Relaxed crystal structures

CaHfN2 (R-3m), relaxed in r2SCANh:
{"group": "R-3m", "cell": {"a": 3.277, "c": 16.736}, "sites": [["Ca", "3a", 0, 0, 0], ["Hf", "3b", 0, 0, 0.5], ["N", "6c", 0, 0, 0.2376]]}

Sc3GeN2 (P63/mmc), relaxed in r2SCAN:
{"group": "P6_3/mmc", "cell": {"a": 3.22, "c": 18.689}, "sites": [["Sc", "2a", 0, 0, 0], ["Sc", "4f", "1/3", "2/3", 0.1333], ["Ge", "2b", 0, 0, 0.25], ["N", "4f", "1/3", "2/3", 0.5712]]}

Sc32N31 (Pm-3m), no spin, relaxed in r2SCAN:
{"group": "Pm-3m", "cell": {"a": 9}, "sites": [["Sc", "6e", 0.2592, 0, 0], ["Sc", "6f", 0.2508, 0.5, 0.5], ["Sc", "12h", 0.252, 0.5, 0], ["Sc", "8g", 0.2498, 0.2498, 0.2498], ["N", "3d", 0.5, 0, 0], ["N", "3c", 0, 0.5, 0.5], ["N", "1b", 0.5, 0.5, 0.5], ["N", "12i", 0, 0.2488, 0.2488], ["N", "12j", 0.5, 0.2498, 0.2498]]}

Sc4GeN3 (P63/mmc), relaxed in r2SCAN:
{"group": "P6_3/mmc", "cell": {"a": 3.212, "c": 23.861}, "sites": [["Sc", "4f", "1/3", "2/3", 0.0528], ["Sc", "4e", 0, 0, 0.1584], ["Ge", "2c", "1/3", "2/3", 0.25], ["N", "2a", 0, 0, 0], ["N", "4f", "2/3", "1/3", 0.1106]]}

ScN (Fm-3m), no spin, relaxed in r2SCAN:
{"group": "Fm-3m", "cell": {"a": 4.498}, "sites": [["Sc", "4a", 0, 0, 0], ["N", "4b", 0.5, 0.5, 0.5]]}
